Relaxed structures from a DFT study of NO adsorbed on Si(100)-(2×1), with one F on each dimer atom

They can include metastable forms and reference structures, such as a clean host or a free molecule. Learned potentials proposed many of the starting structures, and made any amorphous part.

A slab (F8H16NOSi56, net moment 1 μB), relaxed in r2SCAN+rVV10 with the first 32 atoms held:
82
Lattice="10.8715 0 0 0 10.8715 0 0 0 27" pbc="T T F"
H 0.805 0.805 5.004
H 6.24 0.804 5
H 1.912 1.912 5.004
H 7.35 1.914 5
H 3.523 3.523 5.004
H 8.957 3.522 5
H 4.63 4.63 5.004
H 10.068 4.632 5
H 0.804 6.24 5
H 6.241 6.241 5.004
H 7.348 7.348 5.004
H 1.914 7.35 5
H 3.522 8.957 5
H 8.959 8.959 5.004
H 4.632 10.068 5
H 10.066 10.066 5.004
Si 0 0 5.927
Si 5.436 0 5.927
Si 2.718 2.718 5.927
Si 8.154 2.718 5.927
Si 0 5.436 5.927
Si 5.436 5.436 5.927
Si 2.718 8.154 5.927
Si 8.154 8.154 5.927
Si 4.077 1.359 7.286
Si 9.513 1.359 7.286
Si 1.359 4.077 7.286
Si 6.795 4.077 7.286
Si 4.077 6.795 7.286
Si 9.513 6.795 7.286
Si 1.359 9.513 7.286
Si 6.795 9.513 7.286
Si 8.134 0.022 8.643
Si 5.456 2.699 8.643
Si 10.85 2.738 8.643
Si 8.172 5.417 8.643
Si 2.7 5.455 8.643
Si 0.022 8.134 8.643
Si 5.416 8.173 8.643
Si 2.738 10.85 8.642
Si 1.358 1.357 9.927
Si 4.079 4.079 9.932
Si 6.793 6.794 9.932
Si 9.514 9.515 9.927
Si 6.795 1.361 10.07
Si 9.51 4.077 10.069
Si 1.363 6.795 10.069
Si 4.077 9.511 10.07
Si 0 0 11.257
Si 2.717 2.716 11.251
Si 5.437 5.437 11.266
Si 8.155 8.156 11.25
Si 5.436 0 11.459
Si 8.149 2.722 11.466
Si -0.001 5.436 11.455
Si 2.723 8.15 11.466
Si 9.566 1.303 12.726
Si 4.018 1.414 12.722
Si 1.412 4.017 12.716
Si 6.734 4.135 12.742
Si 4.136 6.735 12.742
Si 9.456 6.852 12.717
Si 6.851 9.454 12.722
Si 1.304 9.567 12.726
Si 2.213 0.503 13.927
Si 0.502 2.215 13.926
Si 4.925 3.215 13.936
Si 3.205 4.929 13.934
Si 7.661 5.941 13.937
Si 5.946 7.653 13.94
Si 10.367 8.654 13.925
Si 8.656 10.366 13.926
F 2.604 0.117 15.432
F 0.116 2.608 15.431
F 5.331 2.778 15.426
F 2.75 5.336 15.416
F 8.142 5.545 15.416
F 5.552 8.114 15.427
F 10.753 8.263 15.431
F 8.266 10.752 15.432
N 5.441 5.432 16.467
O 5.97 5.831 17.393

A slab (F8H16NOSi56, net moment 1 μB), relaxed in r2SCAN+rVV10 with the first 32 atoms held:
82
Lattice="10.8715 0 0 0 10.8715 0 0 0 27" pbc="T T F"
H 0.805 0.805 5.004
H 6.24 0.804 5
H 1.912 1.912 5.004
H 7.35 1.914 5
H 3.523 3.523 5.004
H 8.957 3.522 5
H 4.63 4.63 5.004
H 10.068 4.632 5
H 0.804 6.24 5
H 6.241 6.241 5.004
H 7.348 7.348 5.004
H 1.914 7.35 5
H 3.522 8.957 5
H 8.959 8.959 5.004
H 4.632 10.068 5
H 10.066 10.066 5.004
Si 0 0 5.927
Si 5.436 0 5.927
Si 2.718 2.718 5.927
Si 8.154 2.718 5.927
Si 0 5.436 5.927
Si 5.436 5.436 5.927
Si 2.718 8.154 5.927
Si 8.154 8.154 5.927
Si 4.077 1.359 7.286
Si 9.513 1.359 7.286
Si 1.359 4.077 7.286
Si 6.795 4.077 7.286
Si 4.077 6.795 7.286
Si 9.513 6.795 7.286
Si 1.359 9.513 7.286
Si 6.795 9.513 7.286
Si 8.133 0.02 8.643
Si 5.454 2.699 8.643
Si 10.854 2.737 8.643
Si 8.175 5.416 8.643
Si 2.698 5.455 8.643
Si 0.02 8.132 8.642
Si 5.416 8.176 8.643
Si 2.738 10.853 8.643
Si 1.361 1.361 9.932
Si 4.076 4.076 9.932
Si 6.796 6.797 9.927
Si 9.512 9.511 9.927
Si 6.792 1.359 10.069
Si 9.516 4.077 10.069
Si 1.359 6.793 10.07
Si 4.077 9.515 10.07
Si 2.719 2.719 11.266
Si 5.437 5.439 11.25
Si 8.154 8.154 11.257
Si -0.001 10.869 11.251
Si 5.431 0.004 11.466
Si 8.153 2.719 11.455
Si 0.005 5.432 11.466
Si 2.718 8.153 11.459
Si 9.565 1.299 12.717
Si 4.017 1.417 12.742
Si 1.418 4.017 12.741
Si 6.737 4.135 12.717
Si 4.133 6.736 12.722
Si 9.457 6.849 12.726
Si 6.848 9.457 12.726
Si 1.3 9.567 12.722
Si 2.207 0.496 13.936
Si 0.488 2.212 13.934
Si 4.942 3.224 13.938
Si 3.227 4.935 13.94
Si 7.649 5.936 13.925
Si 5.938 7.648 13.926
Si 10.367 8.656 13.927
Si 8.655 10.368 13.926
F 2.613 0.059 15.425
F 0.034 2.62 15.417
F 5.422 2.828 15.417
F 2.832 5.396 15.426
F 8.035 5.545 15.431
F 5.548 8.035 15.432
F 10.758 8.271 15.432
F 8.27 10.761 15.431
N 2.72 2.71 16.469
O 3.23 3.135 17.394

A slab (F8H16NOSi56, net moment 1 μB), relaxed in r2SCAN+rVV10 with the first 32 atoms held:
82
Lattice="10.8715 0 0 0 10.8715 0 0 0 27" pbc="T T F"
H 0.805 0.805 5.004
H 6.24 0.804 5
H 1.912 1.912 5.004
H 7.35 1.914 5
H 3.523 3.523 5.004
H 8.957 3.522 5
H 4.63 4.63 5.004
H 10.068 4.632 5
H 0.804 6.24 5
H 6.241 6.241 5.004
H 7.348 7.348 5.004
H 1.914 7.35 5
H 3.522 8.957 5
H 8.959 8.959 5.004
H 4.632 10.068 5
H 10.066 10.066 5.004
Si 0 0 5.927
Si 5.436 0 5.927
Si 2.718 2.718 5.927
Si 8.154 2.718 5.927
Si 0 5.436 5.927
Si 5.436 5.436 5.927
Si 2.718 8.154 5.927
Si 8.154 8.154 5.927
Si 4.077 1.359 7.286
Si 9.513 1.359 7.286
Si 1.359 4.077 7.286
Si 6.795 4.077 7.286
Si 4.077 6.795 7.286
Si 9.513 6.795 7.286
Si 1.359 9.513 7.286
Si 6.795 9.513 7.286
Si 8.135 0.019 8.643
Si 5.455 2.699 8.642
Si 10.853 2.737 8.642
Si 8.173 5.417 8.642
Si 2.699 5.457 8.643
Si 0.021 8.134 8.643
Si 5.415 8.173 8.642
Si 2.737 10.851 8.643
Si 1.359 1.357 9.931
Si 4.077 4.079 9.931
Si 6.793 6.795 9.931
Si 9.515 9.513 9.931
Si 6.792 1.357 10.066
Si 9.515 4.079 10.066
Si 1.364 6.801 10.069
Si 4.072 9.507 10.069
Si 2.718 2.718 11.256
Si 5.434 5.439 11.262
Si 8.154 8.154 11.255
Si 0.003 10.869 11.263
Si 8.153 2.718 11.451
Si 0.005 5.441 11.455
Si 2.718 8.154 11.475
Si 5.431 10.867 11.455
Si 9.564 1.307 12.721
Si 4.02 1.409 12.723
Si 1.416 4.026 12.723
Si 6.743 4.129 12.72
Si 4.132 6.737 12.745
Si 9.461 6.852 12.722
Si 6.845 9.456 12.722
Si 1.303 9.57 12.745
Si 2.206 0.522 13.932
Si 0.493 2.227 13.923
Si 4.943 3.208 13.923
Si 3.23 4.913 13.932
Si 7.662 5.93 13.923
Si 5.956 7.642 13.93
Si 10.35 8.665 13.93
Si 8.644 10.378 13.923
N 2.727 8.164 15.098
F 0.102 2.617 15.426
F 5.335 2.818 15.426
F 8.052 5.541 15.427
F 8.254 10.767 15.427
F 2.576 0.19 15.457
F 2.859 5.251 15.456
F 5.616 8.015 15.453
F 10.691 8.292 15.453
O 2.715 8.155 16.238
